Relaxed structures: P63/mmc PdTe(10-10) on Ibam Ba2ZnSb2(010)

6 cells of PdTe(10-10) on 3 of Ba2ZnSb2(010), with [1-21-3] along [100]; the film is strained by +4.5% and +1.0% in the plane and −3.6% along its normal. The learned potential PET-MAD placed the film on the substrate, for up to three pairs of terminations. DFT then relaxed up to 6 Å on each side of the interface, with the rest of the substrate held and the rest of the film rigid, and the same atoms of each slab alone.

The interface (48 Ba, 48 Pd, 48 Sb, 48 Te and 24 Zn atoms), relaxed in r2SCAN+rVV10:
216
Lattice="0 7.2047 0 -20.9052 0 0 0 0 53.76" pbc="T T F"
Ba -17.415 1.533 6.853
Ba -10.447 1.533 6.853
Ba -3.479 1.533 6.853
Ba -20.902 5.69 6.852
Ba -13.934 5.69 6.852
Ba -6.965 5.69 6.852
Sb -20.901 2.134 7.199
Sb -13.932 2.134 7.199
Sb -6.964 2.134 7.199
Sb -17.417 5.096 7.198
Sb -10.448 5.096 7.198
Sb -3.48 5.096 7.198
Zn -19.158 3.612 8.769
Zn -15.676 3.614 8.77
Zn -12.19 3.612 8.769
Zn -8.707 3.614 8.77
Zn -5.222 3.612 8.769
Zn -1.739 3.614 8.77
Sb -17.415 2.128 10.287
Sb -10.446 2.128 10.287
Sb -3.478 2.128 10.287
Sb -20.9 5.089 10.288
Sb -13.931 5.089 10.288
Sb -6.963 5.089 10.288
Ba -20.899 1.453 10.697
Ba -13.93 1.453 10.697
Ba -6.962 1.453 10.697
Ba -17.419 5.762 10.7
Ba -10.451 5.762 10.7
Ba -3.482 5.762 10.7
Ba -17.421 2.139 13.868
Ba -10.453 2.139 13.868
Ba -3.484 2.139 13.868
Ba -13.937 5.066 13.868
Ba -6.968 5.066 13.868
Ba 0 5.066 13.868
Sb -13.937 1.48 14.242
Sb -6.968 1.48 14.242
Sb 0 1.48 14.242
Sb -17.421 5.725 14.242
Sb -10.453 5.725 14.242
Sb -3.484 5.725 14.242
Zn -19.163 0 15.807
Zn -15.679 0 15.807
Zn -12.195 0 15.807
Zn -8.71 0 15.807
Zn -5.226 0 15.807
Zn -1.742 0 15.807
Sb -17.421 1.48 17.372
Sb -10.453 1.48 17.372
Sb -3.484 1.48 17.372
Sb -13.937 5.725 17.372
Sb -6.968 5.725 17.372
Sb 0 5.725 17.372
Ba -13.937 2.139 17.746
Ba -6.968 2.139 17.746
Ba 0 2.139 17.746
Ba -17.421 5.066 17.746
Ba -10.453 5.066 17.746
Ba -3.484 5.066 17.746
Ba -17.421 1.464 20.955
Ba -10.453 1.464 20.955
Ba -3.484 1.464 20.955
Ba -13.937 5.741 20.955
Ba -6.968 5.741 20.955
Ba 0 5.741 20.955
Sb -13.937 2.123 21.329
Sb -6.968 2.123 21.329
Sb 0 2.123 21.329
Sb -17.421 5.082 21.329
Sb -10.453 5.082 21.329
Sb -3.484 5.082 21.329
Zn -19.163 3.602 22.894
Zn -15.679 3.602 22.894
Zn -12.195 3.602 22.894
Zn -8.71 3.602 22.894
Zn -5.226 3.602 22.894
Zn -1.742 3.602 22.894
Sb -17.421 2.123 24.459
Sb -10.453 2.123 24.459
Sb -3.484 2.123 24.459
Sb -13.937 5.082 24.459
Sb -6.968 5.082 24.459
Sb 0 5.082 24.459
Ba -13.937 1.464 24.833
Ba -6.968 1.464 24.833
Ba 0 1.464 24.833
Ba -17.421 5.741 24.833
Ba -10.453 5.741 24.833
Ba -3.484 5.741 24.833
Ba -3.467 2.087 28.015
Ba -17.405 2.183 28.046
Ba -10.411 2.164 27.993
Ba -20.881 5.046 28.036
Ba -6.94 5.01 28
Ba -13.907 5.106 28.006
Sb -6.912 1.466 28.33
Sb -10.441 5.705 28.311
Sb -13.914 1.531 28.395
Sb -3.445 5.65 28.429
Sb -20.897 1.462 28.591
Sb -17.386 5.748 28.589
Zn -8.674 7.19 29.834
Zn -12.099 0.026 29.884
Zn -5.245 7.139 29.917
Zn -15.626 0.169 30.009
Zn -1.758 7.032 30.038
Zn -19.117 0.022 30.105
Sb -10.392 1.43 31.401
Sb -6.966 5.722 31.406
Sb -13.834 5.753 31.444
Sb -3.513 1.463 31.451
Sb -17.325 1.665 31.518
Sb 0 5.54 31.496
Ba -7.093 2.042 31.925
Ba -10.266 5.091 31.855
Ba -13.609 2.208 32.024
Ba -3.771 5.004 32.213
Ba -0.089 1.887 32.314
Ba -17.223 5.369 32.353
Te -12.61 6.028 34.138
Te -1.157 6.09 34.133
Te -15.952 1.122 34.225
Te -4.653 1.181 34.164
Te -19.08 3.584 34.491
Te -8.663 3.662 34.55
Pd -13.17 1.202 35.398
Pd -2.312 1.23 35.404
Pd -5.876 3.45 35.414
Pd -11.373 3.669 35.434
Pd -14.945 5.95 35.416
Pd -16.538 3.574 35.526
Pd -0.721 3.635 35.507
Pd -19.804 6.014 35.549
Pd -4.356 6.009 35.521
Pd -18.292 1.189 35.588
Pd -9.473 6.002 35.617
Pd -7.976 1.354 35.745
Te -10.57 1.14 36.411
Te -13.951 3.558 36.434
Te -3.325 3.689 36.411
Te -6.894 6.182 36.454
Te -20.813 1.205 36.586
Te -17.343 6.011 36.6
Te -13.895 0.027 37.807
Te -3.397 0.021 37.781
Te -6.816 2.507 37.845
Te -10.466 4.81 37.826
Te -17.333 2.432 37.932
Te -20.869 4.835 37.906
Pd -9.489 2.404 38.814
Pd -7.807 4.893 38.825
Pd -16.482 0.038 38.94
Pd -6.015 0.037 38.899
Pd -0.789 0.04 38.94
Pd -11.272 0.065 38.903
Pd -14.698 2.443 38.917
Pd -4.22 2.441 38.881
Pd -19.983 2.453 38.931
Pd -18.209 4.836 38.936
Pd -13.039 4.839 38.906
Pd -2.575 4.848 38.918
Te -19.083 0.051 40.068
Te -8.63 0.051 40.068
Te -12.115 2.453 40.068
Te -1.662 2.453 40.068
Te -15.599 4.855 40.068
Te -5.146 4.855 40.068
Te -15.598 1.251 41.27
Te -5.146 1.251 41.27
Te -19.083 3.652 41.27
Te -8.63 3.652 41.27
Te -12.114 6.054 41.27
Te -1.662 6.054 41.27
Pd -13.003 1.234 42.402
Pd -2.551 1.234 42.402
Pd -18.209 1.262 42.402
Pd -7.757 1.262 42.402
Pd -16.487 3.635 42.402
Pd -6.035 3.635 42.402
Pd -11.241 3.664 42.402
Pd -0.788 3.664 42.402
Pd -19.972 6.037 42.402
Pd -9.519 6.037 42.402
Pd -14.725 6.066 42.402
Pd -4.273 6.066 42.402
Te -20.831 1.246 43.463
Te -10.379 1.246 43.463
Te -13.863 3.648 43.463
Te -3.41 3.648 43.463
Te -17.347 6.049 43.463
Te -6.895 6.049 43.463
Te -13.863 0.039 44.85
Te -3.411 0.039 44.85
Te -17.348 2.441 44.85
Te -6.895 2.441 44.85
Te -20.832 4.842 44.85
Te -10.379 4.842 44.85
Pd -16.482 0.004 45.78
Pd -6.03 0.004 45.78
Pd -11.248 0.073 45.777
Pd -0.795 0.073 45.777
Pd -19.966 2.406 45.78
Pd -9.514 2.406 45.78
Pd -14.732 2.475 45.777
Pd -4.28 2.475 45.777
Pd -12.998 4.808 45.78
Pd -2.546 4.808 45.78
Pd -18.216 4.877 45.777
Pd -7.764 4.877 45.777
Te -19.088 0.038 46.919
Te -8.635 0.038 46.919
Te -12.12 2.44 46.919
Te -1.667 2.44 46.919
Te -15.604 4.841 46.919
Te -5.151 4.841 46.919

The strained slab of P63/mmc PdTe(10-10) alone (48 Pd and 48 Te atoms), relaxed in r2SCAN+rVV10:
96
Lattice="0 7.2047 0 -20.9052 0 0 0 0 25.6" pbc="T T F"
Te -15.566 1.279 6.549
Te -5.113 1.279 6.549
Te -19.05 3.681 6.549
Te -8.598 3.681 6.549
Te -12.082 6.083 6.549
Te -1.629 6.083 6.549
Pd -18.162 1.293 7.666
Pd -12.972 1.267 7.664
Pd -7.709 1.293 7.666
Pd -2.52 1.267 7.664
Pd -16.456 3.669 7.664
Pd -11.193 3.694 7.666
Pd -6.004 3.669 7.664
Pd -0.741 3.694 7.666
Pd -19.941 6.07 7.664
Pd -14.677 6.096 7.666
Pd -9.488 6.07 7.664
Pd -4.225 6.096 7.666
Te -20.792 1.28 8.592
Te -10.34 1.28 8.592
Te -13.824 3.682 8.592
Te -3.371 3.682 8.592
Te -17.308 6.083 8.592
Te -6.856 6.083 8.592
Te -13.824 0.082 10.005
Te -3.371 0.081 10.005
Te -17.308 2.483 10.005
Te -6.855 2.483 10.005
Te -20.792 4.885 10.005
Te -10.339 4.885 10.005
Pd -16.44 0.071 11.025
Pd -11.207 0.094 11.027
Pd -5.988 0.071 11.025
Pd -0.755 0.094 11.027
Pd -19.924 2.473 11.025
Pd -14.691 2.496 11.027
Pd -9.472 2.473 11.025
Pd -4.239 2.496 11.027
Pd -18.176 4.897 11.027
Pd -12.956 4.874 11.025
Pd -7.723 4.897 11.027
Pd -2.503 4.874 11.025
Te -19.048 0.085 12.199
Te -8.596 0.085 12.199
Te -12.08 2.486 12.199
Te -1.627 2.486 12.199
Te -15.564 4.888 12.199
Te -5.112 4.888 12.199
Te -15.564 1.284 13.401
Te -5.111 1.284 13.401
Te -19.048 3.686 13.401
Te -8.595 3.686 13.401
Te -12.08 6.087 13.401
Te -1.627 6.087 13.401
Pd -18.175 1.296 14.533
Pd -12.969 1.267 14.534
Pd -7.722 1.296 14.533
Pd -2.516 1.267 14.534
Pd -16.453 3.668 14.534
Pd -11.206 3.697 14.533
Pd -6 3.668 14.534
Pd -0.754 3.697 14.533
Pd -19.937 6.07 14.534
Pd -14.691 6.099 14.533
Pd -9.484 6.07 14.534
Pd -4.238 6.099 14.533
Te -20.797 1.279 15.594
Te -10.344 1.279 15.594
Te -13.828 3.681 15.594
Te -3.376 3.681 15.594
Te -17.312 6.082 15.594
Te -6.86 6.082 15.594
Te -13.829 0.072 16.981
Te -3.376 0.072 16.981
Te -17.313 2.474 16.981
Te -6.86 2.474 16.981
Te -20.797 4.875 16.981
Te -10.345 4.875 16.981
Pd -16.448 0.037 17.911
Pd -5.995 0.037 17.911
Pd -11.213 0.107 17.908
Pd -0.761 0.107 17.908
Pd -19.932 2.439 17.911
Pd -9.479 2.439 17.911
Pd -14.698 2.508 17.908
Pd -4.245 2.508 17.908
Pd -12.963 4.841 17.911
Pd -2.511 4.841 17.911
Pd -18.182 4.91 17.908
Pd -7.729 4.91 17.908
Te -19.053 0.071 19.05
Te -8.601 0.071 19.05
Te -12.085 2.473 19.05
Te -1.632 2.473 19.05
Te -15.569 4.875 19.05
Te -5.117 4.875 19.05
